Relaxed surfaces of Sr3CuZn2Si3 (Cmcm)

Miller indices refer to the conventional cell with roughly a = 12.5 Å, b = 7.2 Å, c = 9.0 Å. A slab's termination, or an adsorbate's site, needn't be the most stable one. Unless it was free, the lattice is the bulk crystal's, which may come from another functional.

A (312) slab (8 Cu, 24 Si, 24 Sr and 16 Zn atoms), relaxed in LDA:
72
Lattice="11.4396 0 0 -0.001 12.3903 0 0 0 24.7875" pbc="T T F"
Zn 7.558 0.013 7.921
Zn 7.546 4.118 7.926
Si 2.01 10.321 7.891
Si 1.868 2.109 7.955
Si 1.898 6.147 7.984
Cu 7.517 8.261 8.031
Sr 4.336 0.028 8.127
Sr 4.375 8.254 8.076
Sr 4.317 4.106 8.186
Sr 10.186 2.078 8.266
Sr 10.18 6.203 8.274
Sr 10.181 10.303 8.308
Cu 1.154 4.13 8.64
Si 6.947 6.205 8.582
Zn 1.187 8.27 8.625
Si 6.934 10.318 8.566
Zn 1.169 12.373 8.616
Si 6.909 2.065 8.669
Cu 5.434 2.066 10.458
Si 11.181 4.133 10.485
Zn 5.426 6.189 10.462
Zn 5.41 10.338 10.451
Si 11.094 12.346 10.546
Si 11.096 8.298 10.554
Sr 2.238 2.072 11.017
Sr 2.23 6.214 11.048
Sr 7.933 8.281 11.024
Sr 2.195 10.305 11.029
Sr 7.924 4.114 11.074
Sr 7.926 12.388 11.06
Si 4.724 0.054 11.404
Si 4.728 4.079 11.412
Zn 10.409 2.063 11.473
Zn 10.405 6.196 11.484
Si 4.697 8.265 11.468
Cu 10.394 10.323 11.479
Zn 3.271 -0.001 13.303
Zn 3.267 4.132 13.314
Cu 3.28 8.262 13.308
Si 8.977 10.32 13.319
Si 8.948 2.116 13.375
Si 8.951 6.141 13.384
Sr 5.751 2.081 13.713
Sr 5.748 6.197 13.728
Sr 0.005 12.371 13.739
Sr 11.438 4.123 13.77
Sr 0.04 8.28 13.758
Sr 5.741 10.305 13.763
Si 2.581 6.239 14.242
Si 2.578 10.287 14.233
Zn 8.249 0.005 14.326
Si 2.494 2.062 14.303
Cu 8.241 4.129 14.329
Zn 8.264 8.247 14.337
Cu 1.082 2.065 16.147
Si 6.766 4.13 16.118
Zn 1.066 6.212 16.171
Si 6.74 8.267 16.221
Zn 1.048 10.315 16.162
Si 6.728 12.38 16.206
Sr 3.489 4.117 16.521
Sr 3.493 8.282 16.48
Sr 3.495 12.382 16.513
Sr 9.358 2.089 16.601
Sr 9.34 6.167 16.66
Sr 9.299 10.331 16.712
Si 0.338 0.048 16.803
Si 0.368 4.086 16.832
Cu 6.157 10.324 16.756
Zn 6.129 2.077 16.862
Zn 6.117 6.182 16.866
Si 0.225 8.264 16.896

A (312) slab (8 Cu, 24 Si, 24 Sr and 16 Zn atoms), relaxed in LDA:
72
Lattice="11.4396 0 0 -0.001 12.3903 0 0 0 28.3412" pbc="T T F"
Si 10.24 4.069 8.469
Zn 9.979 6.154 9.534
Si 4.3 8.336 9.622
Si 4.315 12.324 9.647
Cu 9.898 2.163 9.655
Zn 9.89 10.323 9.779
Sr 6.726 1.932 9.925
Sr 1.06 8.266 9.945
Sr 6.69 10.31 9.923
Sr 1.039 0.046 9.968
Sr 1.403 4.122 10.016
Sr 6.711 6.354 9.997
Si 9.29 0.102 10.379
Cu 3.451 10.332 10.403
Si 8.96 4.127 10.464
Si 9.261 8.179 10.463
Zn 3.52 1.856 10.592
Zn 3.509 6.418 10.576
Si 1.976 10.329 12.209
Si 1.922 2.139 12.342
Zn 7.57 4.122 12.312
Si 1.922 6.126 12.313
Cu 7.729 8.287 12.262
Zn 7.734 12.372 12.261
Sr 10.186 2.1 12.767
Sr 4.433 4.113 12.813
Sr 10.17 6.169 12.783
Sr 4.526 8.333 12.825
Sr 4.509 12.344 12.85
Sr 10.19 10.309 12.863
Si 6.949 6.251 13.206
Zn 1.206 8.258 13.189
Si 6.998 10.292 13.215
Zn 1.226 12.385 13.23
Si 6.915 2.052 13.262
Cu 1.188 4.141 13.256
Cu 5.521 2.053 15.086
Si 11.233 4.142 15.079
Zn 5.481 6.199 15.111
Si 11.149 8.293 15.126
Si 11.198 12.334 15.135
Zn 5.501 10.326 15.152
Sr 2.275 2.081 15.529
Sr 2.198 6.24 15.492
Sr 7.957 8.276 15.479
Sr 2.182 10.251 15.516
Sr 7.978 0.026 15.559
Sr 7.962 4.095 15.574
Si 4.786 0.069 16.028
Zn 10.578 2.072 16.03
Si 4.787 4.055 15.999
Zn 10.413 6.212 16.08
Si 4.732 8.256 16.132
Cu 10.418 10.298 16.08
Zn 3.189 4.338 17.749
Zn 3.198 12.167 17.765
Si 9.188 2.067 17.877
Cu 3.256 8.253 17.939
Si 8.886 10.405 17.879
Si 8.858 6.093 17.963
Sr 5.305 2.072 18.325
Sr 11.436 12.231 18.344
Sr 11.422 4.262 18.416
Sr 5.669 6.149 18.373
Sr 0.017 8.274 18.418
Sr 5.647 10.318 18.396
Zn 8.257 8.262 18.562
Cu 8.25 4.031 18.686
Si 2.392 6.261 18.695
Si 2.407 10.249 18.719
Zn 8.169 0.04 18.807
Si 7.908 2.125 19.872

A (011) slab (8 Cu, 24 Si, 24 Sr and 16 Zn atoms), relaxed in LDA:
72
Lattice="11.4401 0 0 0 12.3888 0 0 0 24.7787" pbc="T T F"
Si 7.692 0 7.853
Zn 1.842 2.051 7.916
Zn 1.842 10.337 7.916
Si 7.621 4.18 7.981
Cu 1.798 6.194 8.032
Si 7.621 8.209 7.981
Sr 10.056 2.048 8.122
Sr 10.083 6.194 8.128
Sr 10.056 10.341 8.122
Sr 4.477 0 8.295
Sr 4.46 4.163 8.269
Sr 4.46 8.225 8.269
Si 1.179 0 8.644
Zn 6.89 2.058 8.613
Si 1.228 4.137 8.575
Cu 6.886 6.194 8.647
Si 1.228 8.251 8.575
Zn 6.89 10.331 8.613
Cu 11.148 0 10.441
Si 5.375 2.028 10.543
Zn 11.149 4.112 10.455
Si 5.459 6.194 10.489
Zn 11.149 8.277 10.455
Si 5.375 10.36 10.543
Sr 7.925 0 10.992
Sr 7.951 4.158 11.043
Sr 2.213 6.194 11.033
Sr 7.951 8.231 11.043
Sr 2.209 2.028 11.055
Sr 2.209 10.361 11.055
Si 10.445 2.005 11.398
Si 10.445 10.384 11.398
Cu 4.676 0 11.47
Zn 4.685 4.13 11.48
Si 10.422 6.194 11.461
Zn 4.685 8.259 11.48
Si 3.255 0 13.318
Zn 8.992 2.065 13.298
Cu 9.001 6.194 13.309
Zn 8.992 10.324 13.298
Si 3.232 4.19 13.38
Si 3.232 8.199 13.38
Sr 0.024 0 13.745
Sr 5.726 2.037 13.736
Sr 0.028 4.167 13.724
Sr 0.028 8.222 13.724
Sr 5.726 10.352 13.736
Sr 5.752 6.194 13.786
Si 8.301 4.166 14.236
Si 8.301 8.223 14.236
Si 8.218 0 14.29
Zn 2.528 2.082 14.324
Cu 2.529 6.194 14.338
Zn 2.528 10.307 14.324
Cu 6.791 0 16.131
Si 1.058 6.194 16.135
Si 1.009 2.057 16.204
Zn 6.787 4.137 16.165
Zn 6.787 8.252 16.165
Si 1.009 10.332 16.204
Sr 9.217 2.031 16.51
Sr 9.2 6.194 16.484
Sr 9.217 10.358 16.51
Cu 0.439 0 16.747
Sr 3.594 0 16.651
Sr 3.621 4.146 16.657
Sr 3.621 8.243 16.657
Si 6.056 2.014 16.798
Si 6.056 10.375 16.798
Zn 0.394 4.143 16.863
Si 5.985 6.194 16.925
Zn 0.394 8.246 16.863

A (001) slab (8 Cu, 24 Si, 24 Sr and 16 Zn atoms), relaxed in LDA:
72
Lattice="7.1538 0 0 0 12.3888 0 0 0 33.2549" pbc="T T F"
Sr 0.021 0 8.046
Sr 7.06 4.154 8.077
Sr 7.06 8.235 8.077
Zn 2.461 4.131 9.85
Zn 2.461 8.258 9.85
Cu 2.379 0 9.925
Si 4.678 0 9.903
Si 1.232 2.043 9.878
Si 1.189 6.194 9.883
Si 1.232 10.346 9.878
Zn 5.885 2.062 9.963
Cu 5.97 6.194 10.004
Zn 5.885 10.326 9.963
Si 4.803 4.197 10.086
Si 4.803 8.192 10.086
Sr 3.549 2.024 12.15
Sr 3.549 10.365 12.15
Sr 7.148 0 12.161
Sr 0.031 4.169 12.185
Sr 3.554 6.194 12.176
Sr 0.031 8.22 12.185
Si 2.427 0 14.393
Cu 4.766 0 14.379
Si 5.933 2.015 14.386
Zn 1.185 2.067 14.391
Zn 4.768 4.124 14.375
Si 2.355 4.173 14.411
Cu 1.193 6.194 14.401
Si 6.014 6.194 14.407
Si 2.355 8.216 14.411
Zn 4.768 8.265 14.375
Zn 1.185 10.322 14.391
Si 5.933 10.374 14.386
Sr 7.148 0 16.632
Sr 3.581 2.03 16.618
Sr 7.15 4.164 16.637
Sr 3.583 6.194 16.623
Sr 7.15 8.225 16.637
Sr 3.581 10.358 16.618
Si 4.716 0 18.848
Si 1.222 2.021 18.843
Si 1.222 10.367 18.843
Cu 2.384 0 18.854
Zn 5.963 2.071 18.879
Zn 2.392 4.128 18.864
Si 4.797 4.179 18.869
Si 1.15 6.194 18.862
Cu 5.965 6.194 18.876
Si 4.797 8.21 18.869
Zn 2.392 8.261 18.864
Zn 5.963 10.318 18.879
Sr 0.023 0 21.078
Sr 3.546 2.025 21.07
Sr 0.028 4.17 21.105
Sr 3.583 6.194 21.094
Sr 0.028 8.219 21.105
Sr 3.546 10.364 21.07
Si 5.928 1.998 23.169
Si 5.928 10.391 23.169
Cu 4.76 0 23.251
Zn 4.846 4.132 23.292
Cu 1.198 6.194 23.33
Zn 4.846 8.257 23.292
Si 2.388 0 23.372
Zn 1.116 2.063 23.405
Si 2.344 4.152 23.377
Si 6.053 6.194 23.352
Si 2.344 8.237 23.377
Zn 1.116 10.326 23.405
Sr 3.67 2.04 25.178
Sr 3.556 6.194 25.209
Sr 3.67 10.349 25.178
